Relaxed crystal structures

CeTi2O6 (C2/m), relaxed in r2SCAN:
{"group": "C2/m", "cell": {"a": 9.852, "b": 3.76, "c": 6.922, "beta": 119.22}, "sites": [["Ce", "2a", 0, 0, 0], ["Ti", "4i", 0.8228, 0, 0.3891], ["O", "4i", 0.9764, 0, 0.3081], ["O", "4i", 0.6515, 0, 0.1024], ["O", "4i", 0.2788, 0, 0.4037]]}

Ba2MnTiO6 (R3m), relaxed in r2SCAN:
{"group": "R3m", "cell": {"a": 5.696, "c": 27.919}, "sites": [["Ba", "3a", 0, 0, 0.129], ["Ba", "3a", 0, 0, 0.8708], ["Ba", "3a", 0, 0, 0.2851], ["Ba", "3a", 0, 0, 0.7138], ["Ti", "3a", 0, 0, 0.0021], ["Ti", "3a", 0, 0, 0.5917], ["Mn", "3a", 0, 0, 0.4985], ["Mn", "3a", 0, 0, 0.409], ["O", "9b", 0.1462, 0.8538, 0.4529], ["O", "9b", 0.8509, 0.1491, 0.5395], ["O", "9b", 0.1678, 0.8322, 0.6243], ["O", "9b", 0.8338, 0.1662, 0.3713]]}

Ba2NiTiO6 (R3m), relaxed in r2SCAN:
{"group": "R3m", "cell": {"a": 5.669, "c": 27.801}, "sites": [["Ba", "3a", 0, 0, 0.129], ["Ba", "3a", 0, 0, 0.8716], ["Ba", "3a", 0, 0, 0.2877], ["Ba", "3a", 0, 0, 0.7137], ["Ti", "3a", 0, 0, 0.0028], ["Ti", "3a", 0, 0, 0.5909], ["Ni", "3a", 0, 0, 0.4982], ["Ni", "3a", 0, 0, 0.4096], ["O", "9b", 0.1436, 0.8564, 0.4532], ["O", "9b", 0.8517, 0.1483, 0.5393], ["O", "9b", 0.1681, 0.8319, 0.6247], ["O", "9b", 0.8345, 0.1655, 0.3719]]}

Na3Ti6O14 (Pm), relaxed in r2SCAN:
{"group": "Pm", "cell": {"a": 8.558, "b": 3.775, "c": 9.287, "beta": 102.3}, "sites": [["Na", "1b", 0.3189, 0.5, 0.4146], ["Na", "1a", 0.5049, 0, 0.1785], ["Na", "1b", 0.503, 0.5, 0.8666], ["Ti", "1a", 0.0326, 0, 0.3033], ["Ti", "1b", 0.9389, 0.5, 0.7458], ["Ti", "1a", 0.2076, 0, 0.6929], ["Ti", "1b", 0.7496, 0.5, 0.3577], ["Ti", "1a", 0.1456, 0, 1.01], ["Ti", "1b", 0.854, 0.5, 0.0475], ["O", "1a", 0.2219, 0, 0.2087], ["O", "1b", 0.7744, 0.5, 0.8499], ["O", "1a", 0.1711, 0, 0.4855], ["O", "1b", 0.8381, 0.5, 0.5629], ["O", "1a", 0.4286, 0, 0.722], ["O", "1b", 0.5499, 0.5, 0.3507], ["O", "1a", 0.3201, 0, 0.9255], ["O", "1b", 0.6783, 0.5, 0.1184], ["O", "1a", 0.0071, 0, 0.7806], ["O", "1b", 0.9947, 0.5, 0.2762], ["O", "1a", 0.8144, 0, 0.3412], ["O", "1b", 0.1663, 0.5, 0.6989], ["O", "1a", 0.9209, 0, 0.0763], ["O", "1b", 0.0837, 0.5, 0.982]]}

Na7Ti12O28 (Pm), relaxed in r2SCAN:
{"group": "Pm", "cell": {"a": 8.542, "b": 7.557, "c": 9.215, "beta": 101.75}, "sites": [["Na", "1b", 0.6811, 0.5, 0.5854], ["Na", "2c", 0.3353, 0.2588, 0.4147], ["Na", "1a", 0.5237, 0, 0.1714], ["Na", "1b", 0.5236, 0.5, 0.1719], ["Na", "2c", 0.5217, 0.2572, 0.8567], ["Ti", "1a", 0.0533, 0, 0.2942], ["Ti", "1b", 0.0503, 0.5, 0.2956], ["Ti", "2c", 0.974, 0.2532, 0.7382], ["Ti", "1a", 0.239, 0, 0.6859], ["Ti", "1b", 0.2594, 0.5, 0.6891], ["Ti", "2c", 0.7713, 0.2496, 0.3469], ["Ti", "1a", 0.1675, 0, 1.001], ["Ti", "1b", 0.1679, 0.5, 1.0012], ["Ti", "2c", 0.8731, 0.2511, 0.0363], ["O", "1a", 0.2425, 0, 0.2009], ["O", "1b", 0.2391, 0.5, 0.2033], ["O", "2c", 0.7986, 0.2571, 0.8364], ["O", "1a", 0.1915, 0, 0.477], ["O", "1b", 0.169, 0.5, 0.4771], ["O", "2c", 0.866, 0.2642, 0.5551], ["O", "1a", 0.461, 0, 0.7141], ["O", "1b", 0.4561, 0.5, 0.6709], ["O", "2c", 0.574, 0.2626, 0.3574], ["O", "1a", 0.3451, 0, 0.9193], ["O", "1b", 0.3439, 0.5, 0.9241], ["O", "2c", 0.6963, 0.2448, 0.1109], ["O", "1a", 0.0346, 0, 0.7686], ["O", "1b", 0.0318, 0.5, 0.7756], ["O", "2c", 1.0097, 0.2483, 0.2656], ["O", "1a", 0.8328, 0, 0.3378], ["O", "1b", 0.8254, 0.5, 0.3291], ["O", "2c", 0.2029, 0.2502, 0.6953], ["O", "1a", 0.9407, 0, 0.0652], ["O", "1b", 0.9354, 0.5, 0.0647], ["O", "2c", 0.1047, 0.2489, 0.9736]]}

Rb7Ti8O20 (P21/m), relaxed in r2SCAN:
{"group": "P2_1/m", "cell": {"a": 7.122, "b": 15.132, "c": 11.348, "beta": 99.57}, "sites": [["Rb", "2e", 0.3961, 0.25, 0.5619], ["Rb", "4f", 0.3542, 0.5089, 0.599], ["Rb", "4f", 0.3543, 0.6239, 0.1039], ["Rb", "4f", 0.3609, 0.1276, 0.1073], ["Ti", "2e", 0.0987, 0.25, 0.8533], ["Ti", "2e", 0.915, 0.25, 0.1431], ["Ti", "4f", 0.0828, 0.1235, 0.3501], ["Ti", "4f", 0.0847, 0.6252, 0.3499], ["Ti", "4f", 0.0931, 0.0007, 0.8549], ["O", "2a", 0, 0, 0], ["O", "2e", 0.0219, 0.25, 0.3246], ["O", "2e", 0.0302, 0.25, 0.0066], ["O", "2e", 0.3409, 0.25, 0.8717], ["O", "2e", 0.674, 0.25, 0.0997], ["O", "2e", 0.9843, 0.25, 0.6755], ["O", "4f", 0.0018, 0.5009, 0.3224], ["O", "4f", 0.0079, 0.1232, 0.5024], ["O", "4f", 0.0188, 0.1259, 0.8234], ["O", "4f", 0.0215, 0.6245, 0.8228], ["O", "4f", 0.3248, 0.1189, 0.3683], ["O", "4f", 0.3271, 0.6178, 0.3675], ["O", "4f", 0.3364, 0.0006, 0.8814]]}

Ba3ScTi2O9 (Cmcm), relaxed in r2SCAN:
{"group": "Cmcm", "cell": {"a": 5.783, "b": 10.114, "c": 14.349}, "sites": [["Ba", "4c", 0, -0.0021, 0.25], ["Ba", "8f", 0, 0.3326, 0.0939], ["Sc", "4a", 0, 0, 0], ["Ti", "8f", 0, 0.3393, 0.8513], ["O", "4c", 0, 0.5237, 0.25], ["O", "8g", 0.2021, 0.7549, 0.25], ["O", "8f", 0, 0.8235, 0.0796], ["O", "16h", 0.2534, 0.0828, 0.0869]]}

Ba3ScTi2O9 (Cmcm), relaxed in r2SCAN+U:
{"group": "Cmcm", "cell": {"a": 5.787, "b": 10.12, "c": 14.361}, "sites": [["Ba", "4c", 0, -0.0022, 0.25], ["Ba", "8f", 0, 0.3326, 0.0935], ["Sc", "4a", 0, 0, 0], ["Ti", "8f", 0, 0.3393, 0.8512], ["O", "4c", 0, 0.5236, 0.25], ["O", "8g", 0.2018, 0.7547, 0.25], ["O", "8f", 0, 0.8235, 0.0794], ["O", "16h", 0.2533, 0.0826, 0.0869]]}

Ba4CuTi3O12 (C2/m), relaxed in r2SCAN+U:
{"group": "C2/m", "cell": {"a": 9.916, "b": 5.72, "c": 10.003, "beta": 110.03}, "sites": [["Ba", "4i", 0.1335, 0, 0.3933], ["Ba", "4i", 0.2836, 0, 0.8561], ["Ti", "2a", 0, 0, 0], ["Ti", "4i", 0.4135, 0, 0.2251], ["Cu", "2d", 0.5, 0, 0.5], ["O", "4i", 0.6111, 0, 0.3609], ["O", "8j", 0.3867, 0.2218, 0.373], ["O", "4i", 0.2047, 0, 0.123], ["O", "8j", 0.454, 0.2518, 0.1168]]}

Ba4CuNiTi2O12 (Cm), relaxed in r2SCAN:
{"group": "Cm", "cell": {"a": 9.958, "b": 5.652, "c": 9.839, "beta": 108.54}, "sites": [["Ba", "2a", 0.13, 0, 0.389], ["Ba", "2a", 0.8682, 0, 0.617], ["Ba", "2a", 0.2816, 0, 0.8639], ["Ba", "2a", 0.7106, 0, 0.1424], ["Ti", "2a", -0.0014, 0, 0.0066], ["Ti", "2a", 0.585, 0, 0.7733], ["Ni", "2a", 0.4992, 0, 0.4968], ["Cu", "2a", 0.4104, 0, 0.2289], ["O", "2a", 0.6108, 0, 0.3743], ["O", "4b", 0.3857, 0.2169, 0.3632], ["O", "2a", 0.3877, 0, 0.6162], ["O", "4b", 0.6087, 0.2237, 0.6204], ["O", "2a", 0.7785, 0, 0.875], ["O", "4b", 0.5292, 0.2534, 0.8723], ["O", "2a", 0.185, 0, 0.1127], ["O", "4b", 0.4448, 0.2452, 0.1139]]}

Ba4CuNiTi2O12 (C2/m), relaxed in r2SCAN:
{"group": "C2/m", "cell": {"a": 9.923, "b": 5.717, "c": 19.014, "beta": 90.73}, "sites": [["Ba", "2a", 0, 0, 0], ["Ba", "2c", 0, 0, 0.5], ["Ba", "4i", 0.6706, 0, 0.1344], ["Ba", "4i", 0.0059, 0, 0.2478], ["Ba", "4i", 0.6657, 0, 0.3639], ["Ti", "4i", 0.3346, 0, 0.0536], ["Ni", "4i", 0.3416, 0, 0.1849], ["Cu", "4i", 0.3375, 0, 0.3134], ["Ti", "4i", 0.3291, 0, 0.4465], ["O", "2b", 0, 0.5, 0], ["O", "4e", 0.25, 0.25, 0], ["O", "2d", 0, 0.5, 0.5], ["O", "4f", 0.25, 0.25, 0.5], ["O", "4i", 0.1901, 0, 0.1244], ["O", "8j", 0.4116, 0.2232, 0.1236], ["O", "4i", 0.4942, 0, 0.2444], ["O", "8j", 0.2691, 0.218, 0.2483], ["O", "4i", 0.1772, 0, 0.3803], ["O", "8j", 0.4066, 0.2226, 0.3756]]}

Ba4CuNiTi2O12 (C2/m), relaxed in r2SCAN:
{"group": "C2/m", "cell": {"a": 9.967, "b": 5.655, "c": 9.777, "beta": 108.61}, "sites": [["Ba", "4i", 0.1308, 0, 0.3864], ["Ba", "4i", 0.2846, 0, 0.8599], ["Cu", "2a", 0, 0, 0], ["Ti", "4i", 0.4106, 0, 0.2241], ["Ni", "2d", 0.5, 0, 0.5], ["O", "4i", 0.6074, 0, 0.374], ["O", "8j", 0.3871, 0.2228, 0.3735], ["O", "4i", 0.2172, 0, 0.1207], ["O", "8j", 0.4632, 0.2563, 0.1206]]}
